Relaxed surfaces of SrCuSi (P213)

Miller indices refer to the conventional cell with roughly a = 6.4 Å. A slab's termination, or an adsorbate's site, needn't be the most stable one. Unless it was free, the lattice is the bulk crystal's, which may come from another functional.

A (210) slab (12 Cu, 12 Si and 12 Sr atoms), relaxed in r2SCAN with the first 12 atoms held:
36
Lattice="6.4275 0 0 0 14.3724 0 0 0 23.4733" pbc="T T F"
Cu 0.615 5.137 10.574
Cu 2.599 1.712 10.912
Sr 0.774 11.152 11.338
Si 1.077 14.364 11.255
Sr 2.44 7.585 11.391
Si 2.136 3.83 11.745
Si 5.35 6.231 11.728
Sr 5.654 2.476 12.083
Sr 3.988 13.281 12.136
Si 4.291 10.069 12.219
Cu 5.813 8.348 12.562
Cu 3.829 4.924 12.899
Cu 0.638 10.887 8.191
Cu 2.172 7.466 8.348
Si 0.873 5.638 8.361
Sr 2.52 13.259 8.494
Sr 0.825 2.491 8.557
Si 2.433 9.674 8.712
Sr 5.522 8.332 8.942
Si 5.387 12.149 8.951
Sr 3.956 4.741 9.187
Si 4.198 1.559 9.264
Cu 5.759 14.261 9.712
Cu 3.914 10.79 10.073
Cu 0.701 13.643 13.4
Cu 2.545 10.172 13.762
Si 0.984 8.502 14.21
Sr 0.742 5.319 14.286
Sr 2.308 1.729 14.531
Si 2.173 12.284 14.522
Si 5.646 0.387 14.762
Sr 4.039 7.569 14.917
Sr 5.734 11.174 14.98
Cu 5.386 2.595 15.126
Si 4.087 4.423 15.113
Cu 3.852 13.546 15.282

A (210) slab (12 Cu, 12 Si and 12 Sr atoms), relaxed in r2SCAN with the first 19 atoms held:
36
Lattice="6.4275 0 0 0 14.3724 0 0 0 23.4733" pbc="T T F"
Cu 0.638 10.887 6.941
Si 0.873 5.638 7.111
Cu 2.172 7.466 7.098
Sr 2.52 13.259 7.244
Sr 0.825 2.491 7.307
Si 2.433 9.674 7.462
Sr 5.522 8.332 7.692
Si 5.387 12.149 7.701
Sr 3.956 4.741 7.937
Si 4.198 1.559 8.014
Cu 5.759 14.261 8.462
Cu 3.914 10.79 8.823
Cu 0.615 5.137 9.324
Cu 2.599 1.712 9.662
Si 1.077 14.364 10.005
Sr 2.44 7.585 10.141
Sr 0.774 11.152 10.088
Si 2.136 3.83 10.495
Si 5.35 6.231 10.478
Sr 5.602 2.507 10.81
Sr 4.077 13.361 10.803
Si 4.255 10.128 11.037
Cu 5.757 8.369 11.288
Cu 3.782 4.985 11.583
Cu 0.713 13.657 12.151
Cu 2.488 10.152 12.54
Sr 0.724 5.317 13.037
Si 0.927 8.491 12.951
Si 2.205 12.291 13.223
Sr 2.299 1.739 13.254
Si 5.668 0.429 13.503
Sr 4.012 7.594 13.667
Sr 5.745 11.2 13.728
Si 4.041 4.447 13.802
Cu 5.365 2.633 13.851
Cu 3.872 13.574 13.965

A (210) slab with H added as an adsorbate (12 Cu, 1 H, 12 Si and 12 Sr atoms), relaxed in r2SCAN with the first 19 atoms held:
37
Lattice="6.4275 0 0 0 14.3724 0 0 0 23.4733" pbc="T T F"
Cu 0.638 10.887 6.941
Si 0.873 5.638 7.111
Cu 2.172 7.466 7.098
Sr 2.52 13.259 7.244
Sr 0.825 2.491 7.307
Si 2.433 9.674 7.462
Sr 5.522 8.332 7.692
Si 5.387 12.149 7.701
Sr 3.956 4.741 7.937
Si 4.198 1.559 8.014
Cu 5.759 14.261 8.462
Cu 3.914 10.79 8.823
Cu 0.615 5.137 9.324
Cu 2.599 1.712 9.662
Si 1.077 14.364 10.005
Sr 2.44 7.585 10.141
Sr 0.774 11.152 10.088
Si 2.136 3.83 10.495
Si 5.35 6.231 10.478
Sr 5.61 2.528 10.772
Sr 4.093 13.38 10.794
Si 4.234 10.15 11.053
Cu 5.734 8.376 11.257
Cu 3.773 4.999 11.596
Cu 0.787 13.612 12.152
Cu 2.459 10.109 12.542
Si 0.888 8.463 12.937
Sr 0.71 5.316 13.036
Sr 2.314 1.743 13.236
Si 2.27 12.241 13.236
Si 5.682 0.41 13.41
Sr 3.985 7.616 13.605
Sr 5.769 11.199 13.72
Cu 5.345 2.586 13.805
Si 4.03 4.45 13.835
Cu 3.901 13.573 13.962
H 4.925 5.533 14.56

A (210) slab with H added as an adsorbate (12 Cu, 1 H, 12 Si and 12 Sr atoms), relaxed in r2SCAN with the first 19 atoms held:
37
Lattice="6.4275 0 0 0 14.3724 0 0 0 23.4733" pbc="T T F"
Cu 0.638 10.887 6.941
Si 0.873 5.638 7.111
Cu 2.172 7.466 7.098
Sr 2.52 13.259 7.244
Sr 0.825 2.491 7.307
Si 2.433 9.674 7.462
Sr 5.522 8.332 7.692
Si 5.387 12.149 7.701
Sr 3.956 4.741 7.937
Si 4.198 1.559 8.014
Cu 5.759 14.261 8.462
Cu 3.914 10.79 8.823
Cu 0.615 5.137 9.324
Cu 2.599 1.712 9.662
Si 1.077 14.364 10.005
Sr 2.44 7.585 10.141
Sr 0.774 11.152 10.088
Si 2.136 3.83 10.495
Si 5.35 6.231 10.478
Sr 5.597 2.524 10.769
Sr 4.096 13.376 10.782
Si 4.233 10.155 11.058
Cu 5.73 8.374 11.264
Cu 3.771 4.999 11.574
Cu 0.761 13.631 12.156
Cu 2.444 10.122 12.542
Sr 0.693 5.311 13.036
Si 0.879 8.465 12.961
Sr 2.336 1.724 13.163
Si 2.271 12.266 13.23
Si 5.699 0.471 13.435
Sr 3.999 7.677 13.659
Sr 5.78 11.213 13.728
Cu 5.37 2.657 13.823
Si 4.037 4.535 13.834
Cu 3.92 13.6 13.933
H 2.697 3.921 14.396

A (210) slab with H added as an adsorbate (12 Cu, 1 H, 12 Si and 12 Sr atoms), relaxed in r2SCAN with the first 19 atoms held:
37
Lattice="6.4275 0 0 0 14.3724 0 0 0 23.4733" pbc="T T F"
Cu 0.638 10.887 6.941
Si 0.873 5.638 7.111
Cu 2.172 7.466 7.098
Sr 2.52 13.259 7.244
Sr 0.825 2.491 7.307
Si 2.433 9.674 7.462
Sr 5.522 8.332 7.692
Si 5.387 12.149 7.701
Sr 3.956 4.741 7.937
Si 4.198 1.559 8.014
Cu 5.759 14.261 8.462
Cu 3.914 10.79 8.823
Cu 0.615 5.137 9.324
Cu 2.599 1.712 9.662
Si 1.077 14.364 10.005
Sr 2.44 7.585 10.141
Sr 0.774 11.152 10.088
Si 2.136 3.83 10.495
Si 5.35 6.231 10.478
Sr 5.608 2.495 10.832
Sr 4.054 13.344 10.8
Si 4.256 10.113 11.034
Cu 5.77 8.367 11.288
Cu 3.784 4.979 11.57
Cu 0.648 13.706 12.159
Cu 2.495 10.194 12.537
Sr 0.771 5.315 13.04
Si 0.942 8.518 12.956
Si 2.139 12.331 13.215
Sr 2.364 1.743 13.343
Si 5.564 0.462 13.481
Sr 4.016 7.583 13.643
Si 4.111 4.398 13.72
Sr 5.725 11.187 13.736
Cu 5.651 2.715 13.952
Cu 3.843 13.527 13.991
H 0.685 3.212 14.358

A (210) slab with N added as an adsorbate (12 Cu, 1 N, 12 Si and 12 Sr atoms), relaxed in r2SCAN with the first 19 atoms held:
37
Lattice="6.4275 0 0 0 14.3724 0 0 0 23.4733" pbc="T T F"
Cu 0.638 10.887 6.941
Si 0.873 5.638 7.111
Cu 2.172 7.466 7.098
Sr 2.52 13.259 7.244
Sr 0.825 2.491 7.307
Si 2.433 9.674 7.462
Sr 5.522 8.332 7.692
Si 5.387 12.149 7.701
Sr 3.956 4.741 7.937
Si 4.198 1.559 8.014
Cu 5.759 14.261 8.462
Cu 3.914 10.79 8.823
Cu 0.615 5.137 9.324
Cu 2.599 1.712 9.662
Si 1.077 14.364 10.005
Sr 2.44 7.585 10.141
Sr 0.774 11.152 10.088
Si 2.136 3.83 10.495
Si 5.35 6.231 10.478
Sr 5.634 2.493 10.778
Sr 4.055 13.381 10.968
Si 4.126 10.224 11.13
Cu 5.614 8.448 11.224
Cu 3.895 4.802 11.597
Cu 0.749 13.613 12.05
Cu 2.405 10.774 12.679
N 1.995 7.404 12.847
Si 1.012 8.754 12.751
Sr 0.842 5.33 12.893
Sr 2.229 1.797 13.234
Sr 4.153 7.252 13.626
Si 4.506 3.91 13.665
Si 2.076 12.839 13.799
Cu 5.416 1.819 13.859
Sr 5.695 11.109 13.851
Cu 4.148 13.837 14.073
Si 6.407 14.121 14.201

A (210) slab with N added as an adsorbate (12 Cu, 1 N, 12 Si and 12 Sr atoms), relaxed in r2SCAN with the first 19 atoms held:
37
Lattice="6.4275 0 0 0 14.3724 0 0 0 23.4733" pbc="T T F"
Cu 0.638 10.887 6.941
Si 0.873 5.638 7.111
Cu 2.172 7.466 7.098
Sr 2.52 13.259 7.244
Sr 0.825 2.491 7.307
Si 2.433 9.674 7.462
Sr 5.522 8.332 7.692
Si 5.387 12.149 7.701
Sr 3.956 4.741 7.937
Si 4.198 1.559 8.014
Cu 5.759 14.261 8.462
Cu 3.914 10.79 8.823
Cu 0.615 5.137 9.324
Cu 2.599 1.712 9.662
Si 1.077 14.364 10.005
Sr 2.44 7.585 10.141
Sr 0.774 11.152 10.088
Si 2.136 3.83 10.495
Si 5.35 6.231 10.478
Sr 5.597 2.513 10.821
Sr 4.066 13.353 10.825
Si 4.276 10.125 11.001
Cu 5.782 8.387 11.129
Cu 3.768 5.003 11.595
Cu 0.679 13.662 12.164
Cu 2.583 10.199 12.528
Si 0.993 8.528 12.82
Sr 0.667 5.376 13.076
Si 2.151 12.282 13.247
Sr 2.294 1.716 13.27
Si 5.63 0.452 13.489
Si 4.017 4.42 13.798
Sr 5.749 10.975 13.847
Cu 5.392 2.654 13.876
Sr 4.024 7.585 13.859
Cu 3.871 13.531 13.943
N 6.215 8.512 13.99

A (210) slab with N added as an adsorbate (12 Cu, 1 N, 12 Si and 12 Sr atoms), relaxed in r2SCAN with the first 19 atoms held:
37
Lattice="6.4275 0 0 0 14.3724 0 0 0 23.4733" pbc="T T F"
Cu 0.638 10.887 6.941
Si 0.873 5.638 7.111
Cu 2.172 7.466 7.098
Sr 2.52 13.259 7.244
Sr 0.825 2.491 7.307
Si 2.433 9.674 7.462
Sr 5.522 8.332 7.692
Si 5.387 12.149 7.701
Sr 3.956 4.741 7.937
Si 4.198 1.559 8.014
Cu 5.759 14.261 8.462
Cu 3.914 10.79 8.823
Cu 0.615 5.137 9.324
Cu 2.599 1.712 9.662
Si 1.077 14.364 10.005
Sr 2.44 7.585 10.141
Sr 0.774 11.152 10.088
Si 2.136 3.83 10.495
Si 5.35 6.231 10.478
Sr 5.644 2.47 10.76
Sr 4.012 13.322 10.959
Si 4.211 10.112 11.07
Cu 5.797 8.396 11.301
Cu 3.847 4.876 11.623
Cu 0.604 13.658 12.069
Cu 2.47 10.386 12.659
Sr 0.727 5.326 12.862
Si 1.067 8.48 12.922
Sr 1.994 1.778 13.306
N 6.227 3.106 13.336
Si 4.601 3.654 13.54
Sr 4.036 7.445 13.497
Si 2.054 12.573 13.559
Cu 5.387 1.357 13.729
Sr 5.731 10.845 13.852
Cu 4.07 13.665 13.993
Si 6.375 13.737 14.319

A (210) slab (12 Cu, 12 Si and 12 Sr atoms), relaxed in r2SCAN with the first 19 atoms held:
36
Lattice="6.4275 0 0 0 14.3724 0 0 0 23.4733" pbc="T T F"
Cu 0.638 10.887 6.941
Si 0.873 5.638 7.111
Cu 2.172 7.466 7.098
Sr 2.52 13.259 7.244
Sr 0.825 2.491 7.307
Si 2.433 9.674 7.462
Sr 5.522 8.332 7.692
Si 5.387 12.149 7.701
Sr 3.956 4.741 7.937
Si 4.198 1.559 8.014
Cu 5.759 14.261 8.462
Cu 3.914 10.79 8.823
Cu 0.615 5.137 9.324
Cu 2.599 1.712 9.662
Si 1.077 14.364 10.005
Sr 2.44 7.585 10.141
Sr 0.774 11.152 10.088
Si 2.136 3.83 10.495
Si 5.35 6.231 10.478
Sr 5.617 2.479 10.787
Sr 4.033 13.311 10.916
Si 4.221 10.123 11.096
Cu 5.778 8.385 11.343
Cu 3.859 4.868 11.61
Cu 0.646 13.657 12.047
Cu 2.482 10.467 12.689
Sr 0.778 5.357 12.913
Si 1.081 8.528 12.926
Sr 2.249 1.748 13.243
Si 4.497 3.925 13.65
Sr 4.062 7.366 13.595
Si 2.115 12.711 13.589
Cu 5.417 1.793 13.841
Sr 5.823 11.019 13.845
Cu 4.169 13.736 13.957
Si 6.407 14.073 14.234
